Relaxed structures from a DFT study of a Ga vacancy near the interface of Al2O3 on GaN(0001)

They can include metastable forms and reference structures, such as a clean host or a free molecule. Learned potentials proposed many of the starting structures, and made any amorphous part.

A periodic cell (Al52Ga74H4N75O79, charge -3), relaxed in r2SCAN:
284
Lattice="11.4785 0 0 -0.4415 11.47 0 -0.3313 -0.3754 23.6772" pbc="T T T"
N 7.867 5.5 0.028
N 0.794 10.092 0.015
N 8.744 2.459 0.098
N 2.53 4.011 0.074
N 10.959 4.789 0.108
N 6.965 8.556 0.135
N 6.543 0.177 0.214
N 0.338 1.693 0.171
N 4.754 6.267 0.157
N 1.689 7.065 0.232
N 3.911 9.369 0.177
N 10.049 7.836 0.273
N 9.155 10.891 0.268
Ga 5.164 1.486 0.678
Ga 2.159 2.198 0.704
Ga 7.361 3.741 0.683
Ga 2.546 10.63 0.744
Ga 10.478 3.014 0.772
Ga 4.315 4.473 0.759
Ga 1.226 5.248 0.806
Ga 9.584 6.007 0.806
Ga 6.56 6.754 0.778
Ga 3.485 7.575 0.816
Ga 0.347 8.361 0.83
Ga 5.674 9.833 0.828
Ga 10.968 11.343 0.795
Ga 8.302 0.735 0.853
Ga 8.687 9.084 0.883
N 5.191 1.449 2.648
N 2.116 2.212 2.651
N 10.503 2.983 2.708
N 7.399 3.735 2.667
N 4.311 4.495 2.705
N 1.23 5.269 2.731
N 9.616 6.02 2.74
N 6.535 6.793 2.723
N 3.443 7.565 2.734
N 0.358 8.337 2.745
N 5.655 9.862 2.748
N 2.543 10.629 2.686
N 10.955 11.383 2.717
N 8.288 0.7 2.765
N 8.723 9.095 2.786
Ga 3.432 0.943 3.347
Ga 5.643 3.219 3.348
Ga 6.509 0.19 3.384
Ga 0.358 1.704 3.365
Ga 8.733 2.488 3.386
Ga 2.549 3.982 3.375
Ga 10.946 4.757 3.406
Ga 7.847 5.506 3.375
Ga 4.765 6.281 3.371
Ga 1.676 7.053 3.402
Ga 10.064 7.813 3.4
Ga 6.961 8.578 3.42
Ga 3.871 9.362 3.377
Ga 0.798 10.12 3.417
Ga 9.182 10.888 3.405
N 6.513 0.185 5.317
N 3.424 0.955 5.271
N 0.355 1.712 5.288
N 8.746 2.472 5.326
N 5.648 3.227 5.291
N 2.544 3.995 5.316
N 10.947 4.761 5.342
N 7.855 5.52 5.311
N 4.765 6.291 5.309
N 1.676 7.048 5.317
N 10.057 7.819 5.316
N 6.964 8.591 5.345
N 3.872 9.351 5.295
N 0.785 10.116 5.322
N 9.175 10.881 5.319
Ga 4.317 4.502 5.94
Ga -0.08 -0.082 6.039
Ga 8.296 0.673 5.988
Ga 5.171 1.443 5.973
Ga 2.104 2.2 5.981
Ga 10.525 2.962 6.004
Ga 7.413 3.739 5.966
Ga 1.231 5.285 6.015
Ga 9.624 6.049 5.991
Ga 6.535 6.801 5.963
Ga 3.427 7.58 5.962
Ga 0.352 8.346 6.048
Ga 8.755 9.101 5.986
Ga 5.618 9.871 5.986
Ga 2.536 10.633 6.02
N 11.271 0.043 7.872
N 8.252 0.676 7.924
N 5.179 1.488 7.905
N 2.103 2.205 7.929
N 10.517 3.001 7.949
N 7.415 3.745 7.906
N 4.321 4.518 7.878
N 9.579 6.026 7.926
N 6.54 6.812 7.9
N 3.436 7.572 7.9
N 0.311 8.154 7.88
N 8.765 9.094 7.924
N 5.657 9.864 7.919
N 2.699 10.684 7.851
N 1.244 5.24 7.971
Ga 6.485 0.203 8.545
Ga 8.751 2.446 8.526
Ga 5.641 3.239 8.509
Ga 2.573 3.964 8.543
Ga 4.761 6.314 8.49
Ga 6.996 8.623 8.515
Ga 3.814 9.392 8.532
Ga 3.394 0.887 8.572
Ga 0.351 1.631 8.605
Ga 10.911 4.783 8.564
Ga 7.844 5.529 8.556
Ga 1.654 7.107 8.565
Ga 10.116 7.826 8.573
Ga 9.242 10.89 8.562
N 5.635 3.26 10.445
N 4.781 6.324 10.419
N 6.481 0.252 10.509
N 8.739 2.46 10.477
N 2.603 3.97 10.517
N 7.811 5.532 10.526
N 10.067 7.752 10.548
N 6.999 8.661 10.457
N 3.864 9.375 10.491
N 9.209 10.897 10.529
N 3.401 0.929 10.55
N 0.347 1.647 10.627
N 10.877 4.752 10.557
N 1.703 7.019 10.572
N 0.807 10.003 10.773
Ga 7.397 3.72 11.046
Ga 1.228 5.221 10.988
Ga 5.631 9.92 11.036
Ga 10.484 2.927 11.108
Ga 4.373 4.561 11.059
Ga 6.513 6.873 11.059
Ga 3.478 7.598 11.076
Ga 8.793 9.118 11.072
Ga 8.283 0.668 11.156
Ga 5.134 1.519 11.163
Ga 2.118 2.2 11.193
Ga 9.541 6.031 11.246
Ga 0.357 8.276 11.207
Ga 2.498 10.6 11.173
Ga -0.48 11.247 11.252
H 8.289 0.678 12.698
O 1.098 5.036 12.839
O 6.584 7.364 12.844
O 7.326 3.396 12.891
O 4.761 4.781 12.921
O 3.88 7.499 12.897
O 9.061 8.984 12.931
O 5.37 9.973 12.878
O 4.812 1.95 12.957
O 1.839 2.467 13.063
O 10.398 3.007 13.083
O 9.021 6.129 13.134
O 2.582 10.896 13.145
O 0.19 7.87 13.22
O -0.331 10.804 13.184
Al 8.148 7.676 13.645
Al 5.612 3.327 13.729
Al 0.51 3.591 13.768
Al 5.299 8.358 13.787
Al 8.742 2.893 13.867
Al 4.006 6.058 13.92
Al 0.816 6.392 13.922
Al 4.198 10.86 13.909
Al 10.575 9.244 14.021
Al 1.131 11.176 14.288
Al 2.832 2.442 14.544
O 8.649 1.33 14.766
O -0.316 5.259 14.827
O 2.403 6.209 14.773
Al 9.32 5.729 14.892
O 6.961 8.6 14.866
O 5.511 0.451 15.015
O 4.104 3.639 15.014
O 4.26 9.396 14.969
O 5.069 6.83 15.076
O 9.601 7.6 15.123
O 0.431 0.825 15.193
O 6.623 2.974 15.242
O 8.971 4.003 15.189
Al 10.163 0.49 15.336
O 3.009 0.835 15.308
O 0.747 9.686 15.261
O 9.448 10.229 15.256
O 1.329 3.201 15.381
Al 7.004 1.166 15.576
O 7.516 5.917 15.684
Al 7.956 9.623 15.946
Al 6.489 7.301 16.119
Al 7.46 4.202 16.297
Al 4.47 0.853 16.492
Al 2.401 6.479 16.517
Al 0.621 1.968 16.632
Al -0.176 5.024 16.61
O 7.223 11.07 16.55
Al 4.354 3.976 16.736
Al 4.058 9.148 16.651
O 10.319 1.394 16.849
O 2.563 8.21 16.867
Al 0.986 9.157 16.896
O 9.728 5.813 16.992
O 0.755 6.405 16.983
Al 9.614 7.599 17.002
O 7.965 8.268 17.108
O 6.133 1.432 17.204
O 3.825 2.393 17.317
O 5.317 8.049 17.349
O 5.928 4.518 17.396
O 3.251 5.232 17.433
O 10.79 8.869 17.442
O -0.072 3.521 17.519
O 3.963 10.747 17.453
O 8.499 3.8 17.785
Al 9.574 2.447 18.014
Al 7.139 0.36 18.062
O 1.485 1.411 18.144
O 1.565 9.879 18.49
O 8.484 1.179 18.749
Al 9.065 5.348 18.698
Al 3.314 2.337 18.998
O 9.701 7.229 19.028
Al 5.068 7.676 19.061
Al 10.259 9.274 19.119
Al 1.518 -0.008 19.219
Al 5.899 4.641 19.217
O 5.898 10.791 19.244
O 2.128 3.689 19.339
O 8.673 10.113 19.336
Al 4.08 10.655 19.344
O -0.639 11.002 19.312
Al 0.305 3.45 19.385
Al 2.93 5.326 19.37
O 4.653 6.014 19.437
O 3.746 8.813 19.42
O 10.552 2.181 19.515
O 10.707 4.948 19.47
O 1.687 6.648 19.486
O 3.397 0.611 19.597
Al 1.945 8.452 19.65
Al 9.849 0.486 19.665
O 4.813 3.279 19.694
O 7.544 5.209 19.712
Al -0.185 6.66 19.808
O 6.498 8.088 19.929
Al 7.106 9.681 19.851
O 0.124 8.502 20.078
O 1.575 -0.267 21.134
O 6.735 2.09 21.335
O 0.54 3.611 21.309
O 3.049 5.131 21.3
O 3.977 10.626 21.314
O 9.31 0.621 21.399
O 3.395 2.289 21.537
O 5.813 4.779 21.527
O 2.045 8.668 21.465
Al 5.245 2.945 21.573
O 8.966 3.856 21.574
O 10.795 6.32 21.553
O 7.236 9.758 21.619
Al 3.165 0.46 21.68
Al 7.61 5.133 21.663
O 8.025 6.924 21.715
O 4.828 7.646 21.732
O 10.018 9.263 21.715
Al 0.475 9.597 21.761
Al 8.35 2.132 21.896
Al 2.234 3.646 21.876
Al 10.613 4.519 21.908
Al 6.632 8.069 21.887
Al 4.48 5.899 21.98
Al 3.669 9.011 22.011
Al 9.634 7.525 22.132
Al 8.757 10.475 22.137
H -0.014 1.301 22.828
H 6.247 -0.226 22.871
H 1.354 6.711 22.89
N 3.096 0.515 23.637
N 5.262 2.87 23.635

A periodic cell (Al52Ga74H4N75O79, charge -2, net moment 1 μB), relaxed in r2SCAN:
284
Lattice="11.4785 0 0 -0.4415 11.47 0 -0.3313 -0.3754 23.6772" pbc="T T T"
N 7.865 5.503 0.026
N 0.793 10.095 0.015
N 8.742 2.463 0.095
N 2.529 4.013 0.071
N 10.957 4.793 0.104
N 6.963 8.559 0.134
N 6.541 0.179 0.214
N 0.337 1.696 0.17
N 4.753 6.269 0.154
N 1.687 7.067 0.231
N 3.909 9.372 0.176
N 10.047 7.838 0.272
N 9.154 10.894 0.266
Ga 5.163 1.49 0.67
Ga 2.159 2.201 0.695
Ga 7.359 3.744 0.674
Ga 2.545 10.633 0.736
Ga 8.301 0.739 0.844
Ga 10.476 3.018 0.762
Ga 4.314 4.476 0.751
Ga 1.224 5.25 0.796
Ga 9.581 6.01 0.797
Ga 6.559 6.756 0.77
Ga 3.484 7.577 0.808
Ga 0.344 8.363 0.821
Ga 5.673 9.835 0.821
Ga 10.966 11.345 0.785
Ga 8.686 9.087 0.875
N 5.19 1.451 2.648
N 2.116 2.214 2.65
N 10.502 2.985 2.703
N 7.398 3.737 2.664
N 4.31 4.497 2.703
N 1.229 5.271 2.727
N 9.615 6.021 2.736
N 6.534 6.795 2.72
N 3.442 7.568 2.733
N 0.356 8.337 2.743
N 5.653 9.864 2.747
N 2.542 10.63 2.688
N 10.954 11.385 2.715
N 8.287 0.702 2.761
N 8.722 9.097 2.784
Ga 3.432 0.948 3.332
Ga 5.643 3.222 3.336
Ga 6.511 0.193 3.372
Ga 0.356 1.708 3.353
Ga 8.732 2.491 3.374
Ga 2.548 3.986 3.363
Ga 10.945 4.759 3.394
Ga 7.846 5.508 3.364
Ga 4.765 6.282 3.361
Ga 1.675 7.053 3.391
Ga 10.061 7.813 3.388
Ga 6.961 8.578 3.409
Ga 3.871 9.362 3.362
Ga 0.791 10.119 3.397
Ga 9.18 10.891 3.393
N 6.516 0.187 5.312
N 3.425 0.95 5.274
N 0.356 1.715 5.283
N 8.746 2.474 5.32
N 5.647 3.228 5.288
N 2.544 3.994 5.311
N 10.946 4.763 5.335
N 7.853 5.522 5.306
N 4.764 6.295 5.304
N 1.675 7.048 5.312
N 10.055 7.819 5.311
N 6.963 8.594 5.34
N 3.868 9.357 5.297
N 0.778 10.114 5.318
N 9.178 10.884 5.314
Ga 4.316 4.505 5.93
Ga 2.522 10.631 5.937
Ga 11.392 -0.072 6.018
Ga 8.3 0.678 5.975
Ga 5.18 1.448 5.955
Ga 2.101 2.207 5.972
Ga 10.522 2.968 5.992
Ga 7.414 3.741 5.956
Ga 1.229 5.283 6.003
Ga 9.621 6.047 5.981
Ga 6.535 6.801 5.954
Ga 3.425 7.574 5.952
Ga 0.345 8.332 6.034
Ga 8.756 9.102 5.976
Ga 5.626 9.873 5.966
N 2.756 10.706 7.823
N 11.309 0.038 7.866
N 8.271 0.672 7.916
N 5.171 1.463 7.897
N 2.102 2.21 7.926
N 10.517 2.997 7.94
N 7.412 3.74 7.898
N 4.32 4.514 7.87
N 9.584 6.03 7.918
N 6.539 6.816 7.893
N 3.431 7.567 7.895
N 0.324 8.181 7.877
N 8.762 9.099 7.915
N 5.629 9.876 7.909
N 1.238 5.243 7.962
Ga 8.751 2.448 8.526
Ga 5.64 3.238 8.504
Ga 2.57 3.978 8.543
Ga 4.766 6.305 8.488
Ga 6.995 8.622 8.511
Ga 6.506 0.204 8.551
Ga 3.401 0.956 8.607
Ga 0.348 1.648 8.612
Ga 10.909 4.781 8.565
Ga 7.846 5.531 8.552
Ga 1.647 7.099 8.567
Ga 10.121 7.828 8.569
Ga 3.846 9.337 8.562
Ga 9.26 10.884 8.561
N 5.638 3.258 10.433
N 4.785 6.324 10.413
N 7.002 8.665 10.446
N 6.49 0.251 10.503
N 8.743 2.459 10.472
N 2.606 3.972 10.513
N 7.815 5.534 10.518
N 10.075 7.755 10.54
N 3.867 9.374 10.493
N 9.223 10.896 10.519
N 3.405 0.931 10.554
N 0.353 1.65 10.624
N 10.879 4.752 10.552
N 1.706 7.02 10.565
N 0.827 10.007 10.738
Ga 7.401 3.722 11.043
Ga 1.228 5.223 10.99
Ga 5.642 9.92 11.045
Ga 10.485 2.93 11.114
Ga 4.378 4.561 11.06
Ga 6.518 6.873 11.058
Ga 3.479 7.589 11.084
Ga 8.799 9.118 11.07
Ga 8.297 0.667 11.156
Ga 5.15 1.521 11.166
Ga 2.119 2.209 11.208
Ga 9.544 6.034 11.249
Ga 0.363 8.28 11.211
Ga 2.505 10.6 11.203
Ga -0.467 11.246 11.252
H 8.298 0.657 12.696
O 1.1 5.042 12.836
O 6.591 7.374 12.835
O 4.827 1.946 12.946
O 7.326 3.395 12.882
O 4.766 4.781 12.913
O 3.883 7.498 12.894
O 9.069 8.986 12.922
O 5.369 9.975 12.875
O 1.838 2.475 13.067
O 10.395 3.012 13.077
O 9.026 6.133 13.127
O 2.589 10.895 13.141
O 0.2 7.873 13.204
O -0.308 10.796 13.163
Al 8.155 7.682 13.646
Al 5.612 3.326 13.729
Al 0.502 3.605 13.775
Al 5.304 8.358 13.792
Al 8.739 2.899 13.868
Al 4.01 6.056 13.921
Al 0.82 6.397 13.923
Al 4.203 10.864 13.915
Al 10.581 9.246 14.025
Al 1.133 11.184 14.295
Al 2.817 2.449 14.561
O 8.646 1.334 14.757
O -0.312 5.256 14.819
O 2.407 6.21 14.768
Al 9.322 5.733 14.893
O 6.965 8.606 14.859
O 5.51 0.46 15.014
O 4.103 3.641 15.005
O 4.263 9.399 14.967
O 5.078 6.835 15.066
O 9.61 7.607 15.113
O 0.42 0.829 15.186
O 6.626 2.979 15.235
O 8.973 4.008 15.186
O 9.446 10.236 15.243
Al 10.153 0.496 15.342
O 3.003 0.829 15.297
O 0.741 9.686 15.253
O 1.322 3.205 15.384
Al 7.005 1.172 15.577
O 7.52 5.924 15.672
Al 7.957 9.63 15.943
Al 6.495 7.307 16.119
Al 7.46 4.21 16.294
Al 4.471 0.855 16.492
Al 2.401 6.486 16.515
O 7.228 11.08 16.548
Al 0.611 1.971 16.636
Al -0.174 5.029 16.608
Al 4.353 3.981 16.731
Al 4.059 9.152 16.651
O 10.313 1.399 16.852
O 2.564 8.216 16.858
Al 0.985 9.158 16.892
O 9.728 5.817 16.98
O 0.751 6.419 16.964
Al 9.617 7.603 17
O 7.967 8.271 17.099
O 6.133 1.438 17.202
O 3.82 2.396 17.303
O 5.318 8.051 17.345
O 5.927 4.527 17.387
O 3.248 5.235 17.426
O 10.787 8.879 17.435
O 3.962 10.752 17.449
O -0.074 3.526 17.518
O 8.497 3.808 17.781
Al 9.569 2.455 18.017
Al 7.138 0.367 18.063
O 1.488 1.413 18.137
O 1.563 9.882 18.485
Al 9.063 5.355 18.694
O 8.481 1.187 18.753
Al 3.305 2.339 18.985
O 9.7 7.231 19.018
Al 5.067 7.68 19.057
Al 10.259 9.283 19.113
Al 1.518 -0.005 19.215
Al 5.896 4.644 19.209
O 5.897 10.795 19.24
O 2.125 3.692 19.336
O 8.672 10.119 19.335
Al 4.08 10.659 19.342
O -0.639 11.009 19.308
Al 0.302 3.457 19.385
Al 2.927 5.329 19.367
O 4.65 6.018 19.434
O 3.745 8.817 19.417
O 10.551 2.187 19.515
O 10.703 4.953 19.468
O 1.683 6.652 19.477
O 3.395 0.616 19.595
Al 1.943 8.455 19.646
Al 9.849 0.492 19.664
O 4.808 3.282 19.684
O 7.54 5.214 19.707
Al -0.188 6.666 19.805
Al 7.105 9.687 19.849
O 6.496 8.093 19.927
O 0.12 8.508 20.074
O 1.574 -0.264 21.133
O 6.731 2.091 21.333
O 0.538 3.615 21.307
O 3.045 5.136 21.298
O 3.976 10.629 21.312
O 9.31 0.625 21.399
O 3.396 2.292 21.538
O 5.81 4.78 21.524
O 2.042 8.668 21.463
Al 5.241 2.947 21.562
O 8.962 3.859 21.571
O 10.794 6.326 21.551
O 7.234 9.762 21.619
Al 3.164 0.464 21.673
Al 7.606 5.136 21.653
O 8.023 6.927 21.714
O 4.827 7.649 21.731
O 10.018 9.267 21.717
Al 0.472 9.6 21.755
Al 8.347 2.135 21.889
Al 2.233 3.649 21.87
Al 10.61 4.524 21.9
Al 6.63 8.072 21.881
Al 4.478 5.902 21.973
Al 3.666 9.013 22.005
Al 9.632 7.529 22.128
Al 8.756 10.479 22.132
H -0.014 1.304 22.826
H 6.245 -0.224 22.87
H 1.351 6.715 22.888
N 3.095 0.518 23.637
N 5.261 2.873 23.636

A periodic cell (Al52Ga74H4N75O79, charge -2, net moment 1 μB), relaxed in r2SCAN:
284
Lattice="11.4785 0 0 -0.4415 11.47 0 -0.3313 -0.3754 23.6772" pbc="T T T"
N 7.865 5.5 0.031
N 0.794 10.091 0.02
N 8.743 2.46 0.101
N 2.529 4.011 0.074
N 10.957 4.789 0.109
N 6.964 8.555 0.138
N 6.542 0.176 0.217
N 0.338 1.692 0.176
N 4.753 6.267 0.159
N 1.688 7.064 0.235
N 3.909 9.369 0.178
N 10.047 7.835 0.278
N 9.155 10.891 0.273
Ga 5.163 1.487 0.674
Ga 2.16 2.199 0.699
Ga 7.359 3.741 0.678
Ga 2.547 10.63 0.739
Ga 8.301 0.736 0.849
Ga 10.478 3.014 0.768
Ga 4.315 4.473 0.755
Ga 1.225 5.247 0.801
Ga 9.581 6.006 0.802
Ga 6.558 6.753 0.774
Ga 3.484 7.575 0.813
Ga 0.345 8.359 0.826
Ga 5.673 9.832 0.824
Ga 10.968 11.341 0.791
Ga 8.685 9.083 0.88
N 5.192 1.449 2.65
N 2.116 2.212 2.654
N 10.504 2.981 2.71
N 7.399 3.734 2.668
N 4.311 4.495 2.707
N 1.23 5.268 2.732
N 9.616 6.018 2.741
N 6.534 6.791 2.725
N 3.442 7.565 2.737
N 0.357 8.334 2.748
N 5.654 9.861 2.75
N 2.545 10.629 2.688
N 10.956 11.381 2.723
N 8.289 0.699 2.768
N 8.722 9.094 2.79
Ga 3.435 0.944 3.34
Ga 5.643 3.219 3.341
Ga 6.509 0.189 3.377
Ga 0.36 1.705 3.353
Ga 8.732 2.488 3.377
Ga 2.55 3.983 3.369
Ga 10.947 4.757 3.398
Ga 7.846 5.505 3.369
Ga 4.764 6.28 3.366
Ga 1.677 7.051 3.396
Ga 10.062 7.809 3.392
Ga 6.958 8.575 3.414
Ga 3.872 9.361 3.371
Ga 0.802 10.114 3.401
Ga 9.18 10.886 3.393
N 6.518 0.183 5.316
N 3.428 0.955 5.272
N 0.357 1.705 5.292
N 8.748 2.47 5.325
N 5.649 3.228 5.29
N 2.543 3.993 5.316
N 10.948 4.756 5.341
N 7.854 5.518 5.31
N 4.763 6.293 5.308
N 1.674 7.046 5.318
N 10.056 7.813 5.316
N 6.965 8.591 5.345
N 3.871 9.353 5.296
N 0.791 10.108 5.321
N 9.182 10.879 5.323
Ga 4.318 4.504 5.935
Ga -0.069 -0.092 5.962
Ga 8.295 0.675 5.972
Ga 5.179 1.446 5.964
Ga 2.113 2.203 5.977
Ga 10.523 2.964 5.989
Ga 7.413 3.739 5.96
Ga 1.232 5.282 6.009
Ga 9.62 6.04 5.983
Ga 6.533 6.798 5.958
Ga 3.427 7.579 5.96
Ga 0.347 8.331 6.033
Ga 8.752 9.091 5.979
Ga 5.621 9.869 5.979
Ga 2.547 10.637 6.003
N 11.248 0.073 7.846
N 2.675 10.699 7.848
N 8.29 0.666 7.918
N 5.196 1.481 7.9
N 2.114 2.211 7.932
N 10.528 2.963 7.944
N 7.423 3.737 7.903
N 4.324 4.519 7.875
N 9.586 6.007 7.922
N 6.54 6.809 7.897
N 3.428 7.578 7.9
N 0.298 8.177 7.879
N 8.761 9.082 7.922
N 5.644 9.869 7.915
N 1.237 5.249 7.97
Ga 6.498 0.197 8.548
Ga 8.749 2.446 8.537
Ga 5.644 3.241 8.509
Ga 2.58 3.98 8.548
Ga 4.758 6.316 8.491
Ga 6.981 8.614 8.517
Ga 3.801 9.394 8.538
Ga 3.415 0.902 8.582
Ga 0.388 1.675 8.646
Ga 10.916 4.769 8.57
Ga 7.843 5.525 8.56
Ga 1.649 7.117 8.572
Ga 10.106 7.804 8.582
Ga 9.203 10.852 8.591
N 5.638 3.26 10.439
N 4.782 6.325 10.417
N 6.491 0.249 10.502
N 8.743 2.454 10.479
N 2.605 3.973 10.517
N 7.813 5.53 10.525
N 10.068 7.746 10.548
N 6.998 8.662 10.454
N 3.86 9.379 10.488
N 9.217 10.889 10.531
N 3.407 0.93 10.55
N 0.355 1.643 10.633
N 10.879 4.744 10.555
N 1.701 7.024 10.568
N 0.804 10.006 10.744
Ga 1.229 5.224 10.993
Ga 5.629 9.919 11.04
Ga 10.484 2.927 11.126
Ga 7.398 3.719 11.051
Ga 4.378 4.562 11.064
Ga 6.514 6.871 11.065
Ga 3.479 7.599 11.079
Ga 8.791 9.107 11.084
Ga 8.286 0.664 11.166
Ga 5.145 1.518 11.162
Ga 2.132 2.205 11.212
Ga 0.356 8.279 11.221
Ga 2.494 10.6 11.184
Ga 9.541 6.026 11.258
Ga -0.475 11.239 11.281
H 8.304 0.648 12.704
O 1.094 5.041 12.837
O 6.59 7.37 12.842
O 4.827 1.94 12.947
O 7.327 3.389 12.887
O 4.765 4.779 12.92
O 3.885 7.501 12.893
O 9.066 8.982 12.933
O 5.367 9.978 12.875
O 1.838 2.473 13.069
O 10.396 3.007 13.084
O 9.026 6.128 13.135
O 2.578 10.893 13.139
O 0.195 7.871 13.211
O -0.323 10.801 13.183
Al 5.609 3.32 13.733
Al 8.152 7.677 13.655
Al 0.503 3.604 13.78
Al 5.302 8.364 13.792
Al 8.737 2.896 13.877
Al 4.012 6.061 13.918
Al 0.82 6.395 13.928
Al 4.196 10.868 13.911
Al 10.578 9.24 14.04
Al 1.134 11.177 14.302
Al 2.818 2.441 14.562
O 8.648 1.328 14.761
O -0.31 5.252 14.825
O 2.409 6.207 14.768
Al 9.324 5.73 14.9
O 6.963 8.605 14.864
O 5.51 0.458 15.016
O 4.106 3.627 15.01
O 4.261 9.402 14.967
O 5.074 6.836 15.071
O 9.61 7.605 15.119
O 0.426 0.822 15.2
O 6.631 2.975 15.237
O 8.974 4.005 15.193
Al 10.157 0.493 15.347
O 3.006 0.822 15.299
O 0.737 9.676 15.257
O 9.445 10.232 15.255
O 1.325 3.199 15.386
Al 7.005 1.167 15.581
O 7.52 5.923 15.677
Al 7.954 9.628 15.95
Al 6.492 7.305 16.122
Al 7.459 4.207 16.297
Al 4.471 0.852 16.495
Al 2.406 6.485 16.514
Al 0.613 1.972 16.642
Al -0.17 5.032 16.615
O 7.224 11.077 16.554
Al 4.35 3.975 16.735
Al 4.061 9.153 16.651
O 10.312 1.405 16.853
O 2.568 8.215 16.86
Al 0.984 9.147 16.897
O 9.729 5.815 16.986
O 0.753 6.427 16.959
Al 9.616 7.602 17.007
O 7.965 8.268 17.105
O 6.132 1.438 17.205
O 3.818 2.391 17.31
O 5.318 8.052 17.348
O 5.925 4.522 17.389
O 3.245 5.231 17.428
O 10.785 8.876 17.442
O -0.064 3.53 17.523
O 3.963 10.75 17.454
O 8.496 3.807 17.785
Al 9.564 2.451 18.023
Al 7.134 0.365 18.068
O 1.486 1.413 18.146
O 1.562 9.876 18.488
Al 9.063 5.353 18.699
O 8.48 1.182 18.757
Al 3.306 2.336 18.992
O 9.699 7.229 19.024
Al 5.067 7.678 19.061
Al 10.259 9.281 19.119
Al 1.518 -0.009 19.22
Al 5.896 4.642 19.212
O 5.896 10.793 19.247
O 2.127 3.69 19.344
O 8.672 10.116 19.342
Al 4.079 10.655 19.346
O -0.64 11.007 19.313
Al 0.303 3.453 19.389
Al 2.926 5.327 19.371
O 4.65 6.015 19.435
O 3.744 8.813 19.423
O 10.549 2.186 19.517
O 10.703 4.951 19.473
O 1.681 6.649 19.479
O 3.394 0.611 19.599
Al 9.848 0.489 19.67
O 4.81 3.278 19.689
O 7.539 5.211 19.711
Al 1.943 8.452 19.651
Al -0.189 6.663 19.812
O 6.496 8.091 19.932
Al 7.104 9.685 19.855
O 0.12 8.505 20.081
O 1.574 -0.269 21.137
O 6.732 2.088 21.339
O 0.537 3.611 21.312
O 3.045 5.135 21.302
O 3.976 10.626 21.317
O 9.311 0.623 21.404
O 3.396 2.29 21.541
O 5.809 4.778 21.529
O 2.042 8.664 21.468
Al 5.242 2.944 21.567
O 8.962 3.857 21.576
O 10.793 6.322 21.557
O 7.234 9.759 21.625
Al 3.164 0.461 21.677
Al 7.606 5.134 21.658
O 8.023 6.923 21.718
O 4.828 7.646 21.736
O 10.017 9.264 21.723
Al 0.473 9.596 21.76
Al 8.348 2.132 21.895
Al 2.233 3.646 21.872
Al 10.61 4.521 21.906
Al 6.63 8.069 21.886
Al 4.478 5.899 21.979
Al 3.667 9.01 22.009
Al 9.631 7.526 22.134
Al 8.756 10.476 22.138
H -0.015 1.299 22.832
H 6.247 -0.227 22.874
H 1.352 6.712 22.892
N 3.095 0.515 23.64
N 5.261 2.87 23.639
